Relaxed structures: La2Br4ICl

Hydrostatic pressure was applied to La2Br4ICl. The atoms and the lattice relaxed at each pressure.

La2Br4ICl (Amm2), relaxed in r2SCAN+D4:
{"group": "Amm2", "cell": {"a": 9.324, "b": 4.277, "c": 13.011}, "sites": [["Br", "4c", 0.1875, 0, 0.1446], ["Br", "4c", 0.3166, 0, 0.8493], ["Cl", "2b", 0.5, 0, 0.5959], ["I", "2a", 0, 0, 0.4294], ["La", "2a", 0, 0, 0.7486], ["La", "2b", 0.5, 0, 0.2382]]}

La2Br4ICl (Amm2), at 1 GPa, relaxed in r2SCAN:
{"group": "Amm2", "cell": {"a": 9.289, "b": 4.277, "c": 12.662}, "sites": [["Br", "4c", 0.189, 0, 0.1426], ["Br", "4c", 0.3161, 0, 0.8522], ["Cl", "2b", 0.5, 0, 0.5926], ["I", "2a", 0, 0, 0.432], ["La", "2a", 0, 0, 0.7462], ["La", "2b", 0.5, 0, 0.2394]]}

La2Br4ICl (Amm2), at 1 GPa, relaxed in PBEsol:
{"group": "Amm2", "cell": {"a": 9.115, "b": 4.222, "c": 12.349}, "sites": [["Br", "4c", 0.1901, 0, 0.1411], ["Br", "4c", 0.3146, 0, 0.8536], ["Cl", "2b", 0.5, 0, 0.5911], ["I", "2a", 0, 0, 0.4343], ["La", "2a", 0, 0, 0.7449], ["La", "2b", 0.5, 0, 0.2403]]}

La2Br4ICl (Amm2), at 2 GPa, relaxed in r2SCAN:
{"group": "Amm2", "cell": {"a": 9.23, "b": 4.273, "c": 12.254}, "sites": [["Br", "4c", 0.1911, 0, 0.1407], ["Br", "4c", 0.3153, 0, 0.8554], ["Cl", "2b", 0.5, 0, 0.5883], ["I", "2a", 0, 0, 0.4351], ["La", "2a", 0, 0, 0.7432], ["La", "2b", 0.5, 0, 0.2411]]}

La2Br4ICl (Amm2), at 2 GPa, relaxed in PBEsol:
{"group": "Amm2", "cell": {"a": 9.063, "b": 4.219, "c": 11.967}, "sites": [["Br", "4c", 0.1921, 0, 0.1393], ["Br", "4c", 0.3138, 0, 0.8567], ["Cl", "2b", 0.5, 0, 0.5868], ["I", "2a", 0, 0, 0.4373], ["La", "2a", 0, 0, 0.7419], ["La", "2b", 0.5, 0, 0.2421]]}

La2Br4ICl (Amm2), at 4 GPa, relaxed in r2SCAN:
{"group": "Amm2", "cell": {"a": 9.121, "b": 4.255, "c": 11.814}, "sites": [["Br", "4c", 0.1934, 0, 0.139], ["Br", "4c", 0.3142, 0, 0.8586], ["Cl", "2b", 0.5, 0, 0.5827], ["I", "2a", 0, 0, 0.4385], ["La", "2a", 0, 0, 0.7402], ["La", "2b", 0.5, 0, 0.2433]]}

La2Br4ICl (Amm2), at 4 GPa, relaxed in PBEsol:
{"group": "Amm2", "cell": {"a": 8.963, "b": 4.197, "c": 11.579}, "sites": [["Br", "4c", 0.1942, 0, 0.1377], ["Br", "4c", 0.3128, 0, 0.8597], ["Cl", "2b", 0.5, 0, 0.5814], ["I", "2a", 0, 0, 0.4402], ["La", "2a", 0, 0, 0.7394], ["La", "2b", 0.5, 0, 0.2443]]}

La2Br4ICl (Amm2), at 4 GPa, relaxed in r2SCAN+D4:
{"group": "Amm2", "cell": {"a": 9.092, "b": 4.248, "c": 11.724}, "sites": [["Br", "4c", 0.1939, 0, 0.1387], ["Br", "4c", 0.314, 0, 0.8593], ["Cl", "2b", 0.5, 0, 0.5814], ["I", "2a", 0, 0, 0.4391], ["La", "2a", 0, 0, 0.7397], ["La", "2b", 0.5, 0, 0.2438]]}
